Relaxed surfaces of MoFeP (P-62m)

Miller indices refer to the conventional cell with roughly a = 5.8 Å, c = 3.7 Å. A slab's termination, or an adsorbate's site, needn't be the most stable one. Unless it was free, the lattice is the bulk crystal's, which may come from another functional.

A (11-21) slab (24 Fe, 24 Mo and 24 P atoms), relaxed in RPBE with the first 36 atoms held:
72
Lattice="9.5362 0 0 0 10.1294 0 0 0 22.6659" pbc="T T F"
P 6.869 1.687 9.6
P 2.101 3.377 9.6
P 2.101 6.752 9.6
P 6.869 8.442 9.6
Mo 9.41 2.089 9.802
Mo 4.641 2.976 9.802
Mo 4.641 7.154 9.802
Mo 9.41 8.041 9.802
Fe 2.554 1.281 10.183
Fe 7.322 3.783 10.183
Fe 7.322 6.346 10.183
Fe 2.554 8.848 10.183
Mo 5.07 0 10.353
Mo 0.302 5.065 10.353
Fe 7.759 0 10.747
Fe 2.991 5.065 10.747
P 0.615 0 10.756
P 5.383 5.065 10.756
P 3.895 1.687 11.91
P 8.663 3.377 11.91
P 8.663 6.752 11.91
P 3.895 8.442 11.91
Mo 6.436 2.089 12.112
Mo 1.667 2.976 12.112
Mo 1.667 7.154 12.112
Mo 6.436 8.041 12.112
Fe 9.116 1.281 12.493
Fe 4.348 3.783 12.493
Fe 4.348 6.346 12.493
Fe 9.116 8.848 12.493
Mo 2.096 0 12.663
Mo 6.864 5.065 12.663
Fe 4.785 0 13.057
P 7.177 0 13.066
Fe 0.017 5.065 13.057
P 2.409 5.065 13.066
P 0.197 1.753 7.223
P 4.966 3.311 7.223
P 4.966 6.818 7.223
P 0.197 8.376 7.223
Mo 2.801 2.234 7.654
Mo 7.569 2.83 7.654
Mo 7.569 7.299 7.654
Mo 2.801 7.895 7.654
Fe 5.467 1.18 7.844
Fe 0.699 3.884 7.844
Fe 0.699 6.245 7.844
Fe 5.467 8.949 7.844
Mo 8.043 0 8.092
Mo 3.275 5.065 8.092
Fe 1.188 0 8.369
P 3.535 0 8.398
Fe 5.956 5.065 8.369
P 8.303 5.065 8.398
P 0.938 1.714 14.382
Mo 3.483 2.095 14.353
Mo 8.251 2.969 14.353
P 5.706 3.351 14.382
P 5.706 6.779 14.382
Mo 8.251 7.16 14.353
Mo 3.483 8.034 14.353
P 0.938 8.415 14.382
Mo 8.728 0 14.793
Fe 6.238 1.227 14.844
Fe 1.47 3.838 14.844
Mo 3.96 5.065 14.793
Fe 1.47 6.292 14.844
Fe 6.238 8.902 14.844
Fe 2.084 0 15.273
Fe 6.852 5.065 15.273
P 4.353 0 15.384
P 9.121 5.065 15.384

A (11-21) slab (24 Fe, 24 Mo and 24 P atoms), relaxed in RPBE with the first 40 atoms held:
72
Lattice="9.5362 0 0 0 10.1294 0 0 0 22.6659" pbc="T T F"
P 0.197 1.753 5.973
P 4.966 3.311 5.973
P 4.966 6.818 5.973
P 0.197 8.376 5.973
Mo 2.801 2.234 6.404
Mo 7.569 2.83 6.404
Mo 7.569 7.299 6.404
Mo 2.801 7.895 6.404
Fe 5.467 1.18 6.594
Fe 0.699 3.884 6.594
Fe 0.699 6.245 6.594
Fe 5.467 8.949 6.594
Mo 8.043 0 6.842
Mo 3.275 5.065 6.842
Fe 1.188 0 7.119
P 3.535 0 7.148
Fe 5.956 5.065 7.119
P 8.303 5.065 7.148
P 6.869 1.687 8.35
P 2.101 3.377 8.35
P 2.101 6.752 8.35
P 6.869 8.442 8.35
Mo 9.41 2.089 8.552
Mo 4.641 2.976 8.552
Mo 4.641 7.154 8.552
Mo 9.41 8.041 8.552
Fe 2.554 1.281 8.933
Fe 7.322 3.783 8.933
Fe 7.322 6.346 8.933
Fe 2.554 8.848 8.933
Mo 5.07 0 9.103
Mo 0.302 5.065 9.103
P 0.615 0 9.506
Fe 7.759 0 9.497
Fe 2.991 5.065 9.497
P 5.383 5.065 9.506
P 3.895 1.687 10.66
P 8.663 3.377 10.66
P 8.663 6.752 10.66
P 3.895 8.442 10.66
Mo 6.424 2.125 10.919
Mo 1.656 2.94 10.919
Mo 1.656 7.19 10.919
Mo 6.424 8.004 10.919
Fe 9.151 1.28 11.213
Fe 4.383 3.785 11.213
Fe 4.383 6.344 11.213
Fe 9.151 8.85 11.213
Mo 2.031 0 11.508
Mo 6.799 5.065 11.508
P 7.18 0 11.695
P 2.412 5.065 11.695
Fe 4.808 0 11.788
Fe 0.04 5.065 11.788
Mo 3.598 2.087 13.105
Mo 8.366 2.978 13.105
Mo 8.366 7.151 13.105
Mo 3.598 8.043 13.105
P 1.045 1.732 13.24
P 5.813 3.333 13.24
P 5.813 6.797 13.24
P 1.045 8.397 13.24
Mo 8.84 0 13.435
Mo 4.071 5.065 13.435
Fe 6.369 1.208 13.534
Fe 1.601 3.857 13.534
Fe 1.601 6.272 13.534
Fe 6.369 8.922 13.534
Fe 2.224 0 14.083
P 4.495 0 14.135
Fe 6.992 5.065 14.083
P 9.263 5.065 14.135

A (11-21) slab (24 Fe, 24 Mo and 24 P atoms), relaxed in RPBE with the first 40 atoms held:
72
Lattice="9.5362 0 0 0 10.1294 0 0 0 22.6659" pbc="T T F"
P 4.353 0 6.032
P 9.121 5.065 6.032
Fe 2.084 0 6.142
Fe 6.852 5.065 6.142
Mo 8.728 0 6.622
Fe 6.238 1.227 6.571
Fe 1.47 3.838 6.571
Mo 3.96 5.065 6.622
Fe 1.47 6.292 6.571
Fe 6.238 8.902 6.571
P 0.938 1.714 7.034
P 5.706 3.351 7.034
P 5.706 6.779 7.034
P 0.938 8.415 7.034
Mo 3.483 2.095 7.063
Mo 8.251 2.969 7.063
Mo 8.251 7.16 7.063
Mo 3.483 8.034 7.063
P 7.177 0 8.35
P 2.409 5.065 8.35
Fe 4.785 0 8.359
Fe 0.017 5.065 8.359
Mo 2.096 0 8.753
Mo 6.864 5.065 8.753
Fe 9.116 1.281 8.923
Fe 4.348 3.783 8.923
Fe 4.348 6.346 8.923
Fe 9.116 8.848 8.923
Mo 6.436 2.089 9.304
Mo 1.667 2.976 9.304
Mo 1.667 7.154 9.304
Mo 6.436 8.041 9.304
P 3.895 1.687 9.506
P 8.663 3.377 9.506
P 8.663 6.752 9.506
P 3.895 8.442 9.506
P 0.615 0 10.66
Fe 7.759 0 10.669
Fe 2.991 5.065 10.669
P 5.383 5.065 10.66
Mo 5.04 0 11.103
Mo 0.272 5.065 11.103
Fe 2.57 1.27 11.219
Fe 7.338 3.795 11.219
Fe 7.338 6.335 11.219
Fe 2.57 8.859 11.219
P 6.827 1.687 11.742
Mo 9.43 2.069 11.669
Mo 4.662 2.996 11.669
P 2.059 3.377 11.742
P 2.059 6.752 11.742
Mo 4.662 7.133 11.669
Mo 9.43 8.061 11.669
P 6.827 8.442 11.742
P 3.478 0 13.037
P 8.246 5.065 13.037
Fe 1.145 0 13.063
Fe 5.913 5.065 13.063
Mo 7.979 0 13.303
Mo 3.211 5.065 13.303
Fe 5.407 1.179 13.606
Fe 0.639 3.886 13.606
Fe 0.639 6.243 13.606
Fe 5.407 8.951 13.606
Mo 2.723 2.261 13.726
Mo 7.491 2.803 13.726
Mo 7.491 7.326 13.726
Mo 2.723 7.868 13.726
P 0.129 1.746 14.232
P 4.897 3.319 14.232
P 4.897 6.811 14.232
P 0.129 8.383 14.232

A (11-21) slab with N added as an adsorbate (24 Fe, 24 Mo, 1 N and 24 P atoms, net moment 0.3 μB), relaxed in RPBE with the first 40 atoms held:
73
Lattice="9.5362 0 0 0 10.1294 0 0 0 22.6659" pbc="T T F"
P 0.197 1.753 5.973
P 4.966 3.311 5.973
P 4.966 6.818 5.973
P 0.197 8.376 5.973
Mo 2.801 2.234 6.404
Mo 7.569 2.83 6.404
Mo 7.569 7.299 6.404
Mo 2.801 7.895 6.404
Fe 5.467 1.18 6.594
Fe 0.699 3.884 6.594
Fe 0.699 6.245 6.594
Fe 5.467 8.949 6.594
Mo 8.043 0 6.842
Mo 3.275 5.065 6.842
Fe 1.188 0 7.119
P 3.535 0 7.148
Fe 5.956 5.065 7.119
P 8.303 5.065 7.148
P 6.869 1.687 8.35
P 2.101 3.377 8.35
P 2.101 6.752 8.35
P 6.869 8.442 8.35
Mo 9.41 2.089 8.552
Mo 4.641 2.976 8.552
Mo 4.641 7.154 8.552
Mo 9.41 8.041 8.552
Fe 2.554 1.281 8.933
Fe 7.322 3.783 8.933
Fe 7.322 6.346 8.933
Fe 2.554 8.848 8.933
Mo 5.07 0 9.103
Mo 0.302 5.065 9.103
P 0.615 0 9.506
Fe 7.759 0 9.497
Fe 2.991 5.065 9.497
P 5.383 5.065 9.506
P 3.895 1.687 10.66
P 8.663 3.377 10.66
P 8.663 6.752 10.66
P 3.895 8.442 10.66
Mo 6.427 2.121 10.901
Mo 1.642 2.945 10.9
Mo 1.667 7.183 10.885
Mo 6.43 8.012 10.919
Fe 9.132 1.269 11.225
Fe 4.363 3.783 11.222
Fe 4.37 6.343 11.214
Fe 9.124 8.829 11.267
Mo 2.051 0.013 11.456
Mo 6.813 5.072 11.478
P 7.175 0.008 11.736
P 2.387 5.066 11.685
Fe 4.806 0 11.784
Fe 0.019 5.082 11.81
Mo 3.48 2.083 13.107
Mo 8.269 2.975 13.097
P 5.67 6.76 13.142
Mo 3.527 8.042 13.096
P 1.008 8.401 13.083
P 0.939 1.718 13.179
P 5.689 3.352 13.154
Mo 8.232 7.207 13.232
Fe 6.226 1.257 13.532
Mo 3.923 5.054 13.477
Fe 1.497 3.852 13.55
Fe 1.523 6.279 13.553
Fe 6.229 8.893 13.621
Mo 8.708 10.084 13.593
Fe 6.858 5.042 14.034
P 4.36 0.001 14.115
P 9.149 5.07 14.133
Fe 2.087 10.116 14.056
N 7.859 8.643 14.556

A (11-21) slab with N added as an adsorbate (24 Fe, 24 Mo, 1 N and 24 P atoms, net moment 0.7 μB), relaxed in RPBE with the first 40 atoms held:
73
Lattice="9.5362 0 0 0 10.1294 0 0 0 22.6659" pbc="T T F"
P 4.353 0 6.032
P 9.121 5.065 6.032
Fe 2.084 0 6.142
Fe 6.852 5.065 6.142
Mo 8.728 0 6.622
Fe 6.238 1.227 6.571
Fe 1.47 3.838 6.571
Mo 3.96 5.065 6.622
Fe 1.47 6.292 6.571
Fe 6.238 8.902 6.571
P 0.938 1.714 7.034
P 5.706 3.351 7.034
P 5.706 6.779 7.034
P 0.938 8.415 7.034
Mo 3.483 2.095 7.063
Mo 8.251 2.969 7.063
Mo 8.251 7.16 7.063
Mo 3.483 8.034 7.063
P 7.177 0 8.35
P 2.409 5.065 8.35
Fe 4.785 0 8.359
Fe 0.017 5.065 8.359
Mo 2.096 0 8.753
Mo 6.864 5.065 8.753
Fe 9.116 1.281 8.923
Fe 4.348 3.783 8.923
Fe 4.348 6.346 8.923
Fe 9.116 8.848 8.923
Mo 6.436 2.089 9.304
Mo 1.667 2.976 9.304
Mo 1.667 7.154 9.304
Mo 6.436 8.041 9.304
P 3.895 1.687 9.506
P 8.663 3.377 9.506
P 8.663 6.752 9.506
P 3.895 8.442 9.506
P 0.615 0 10.66
Fe 7.759 0 10.669
Fe 2.991 5.065 10.669
P 5.383 5.065 10.66
Mo 5.047 0 11.1
Mo 0.278 5.065 11.079
Fe 2.573 1.263 11.222
Fe 7.342 3.795 11.214
Fe 7.342 6.334 11.214
Fe 2.573 8.866 11.222
Mo 9.429 2.076 11.675
Mo 4.673 2.983 11.653
P 2.068 3.373 11.737
P 2.068 6.756 11.737
Mo 4.673 7.146 11.653
Mo 9.429 8.053 11.674
P 6.849 1.69 11.758
P 6.849 8.44 11.758
P 3.517 -0.001 13.032
P 8.283 5.064 13.015
Fe 1.175 -0.001 13.069
Fe 5.927 5.064 13.063
Mo 3.213 5.065 13.272
Mo 7.981 0 13.406
Fe 5.451 1.191 13.606
Fe 0.684 3.891 13.579
Fe 0.684 6.24 13.578
Fe 5.452 8.938 13.607
Mo 2.758 2.255 13.713
Mo 7.55 2.879 13.715
Mo 7.549 7.25 13.715
Mo 2.759 7.874 13.714
P 0.184 1.766 14.22
P 4.93 3.318 14.194
P 4.93 6.811 14.194
P 0.182 8.364 14.221
N 6.468 0 14.593

A (11-21) slab with N added as an adsorbate (24 Fe, 24 Mo, 1 N and 24 P atoms, net moment 0.2 μB), relaxed in RPBE with the first 40 atoms held:
73
Lattice="9.5362 0 0 0 10.1294 0 0 0 22.6659" pbc="T T F"
P 0.197 1.753 5.973
P 4.966 3.311 5.973
P 4.966 6.818 5.973
P 0.197 8.376 5.973
Mo 2.801 2.234 6.404
Mo 7.569 2.83 6.404
Mo 7.569 7.299 6.404
Mo 2.801 7.895 6.404
Fe 5.467 1.18 6.594
Fe 0.699 3.884 6.594
Fe 0.699 6.245 6.594
Fe 5.467 8.949 6.594
Mo 8.043 0 6.842
Mo 3.275 5.065 6.842
Fe 1.188 0 7.119
P 3.535 0 7.148
Fe 5.956 5.065 7.119
P 8.303 5.065 7.148
P 6.869 1.687 8.35
P 2.101 3.377 8.35
P 2.101 6.752 8.35
P 6.869 8.442 8.35
Mo 9.41 2.089 8.552
Mo 4.641 2.976 8.552
Mo 4.641 7.154 8.552
Mo 9.41 8.041 8.552
Fe 2.554 1.281 8.933
Fe 7.322 3.783 8.933
Fe 7.322 6.346 8.933
Fe 2.554 8.848 8.933
Mo 5.07 0 9.103
Mo 0.302 5.065 9.103
P 0.615 0 9.506
Fe 7.759 0 9.497
Fe 2.991 5.065 9.497
P 5.383 5.065 9.506
P 3.895 1.687 10.66
P 8.663 3.377 10.66
P 8.663 6.752 10.66
P 3.895 8.442 10.66
Mo 6.423 2.118 10.892
Mo 1.653 2.942 10.914
Mo 1.653 7.188 10.914
Mo 6.423 8.011 10.892
Fe 9.146 1.276 11.213
Fe 4.358 3.782 11.242
Fe 4.358 6.347 11.242
Fe 9.146 8.853 11.213
Mo 2.031 0 11.496
Mo 6.82 5.065 11.46
P 7.162 0 11.689
P 2.412 5.065 11.715
Fe 4.794 0 11.782
Fe 0.048 5.065 11.803
Mo 3.526 2.054 13.1
Mo 8.285 2.961 13.087
P 5.73 3.34 13.148
P 5.73 6.789 13.148
Mo 8.285 7.168 13.087
Mo 3.526 8.076 13.1
P 0.976 1.741 13.215
P 0.976 8.388 13.215
Mo 8.782 0 13.44
Fe 6.308 1.217 13.526
Fe 6.308 8.913 13.526
Mo 3.936 5.065 13.6
Fe 1.483 3.863 13.667
Fe 1.483 6.266 13.667
Fe 2.156 0 14.07
P 4.439 0 14.135
Fe 6.796 5.065 14.06
P 9.034 5.065 14.056
N 2.495 5.065 14.755
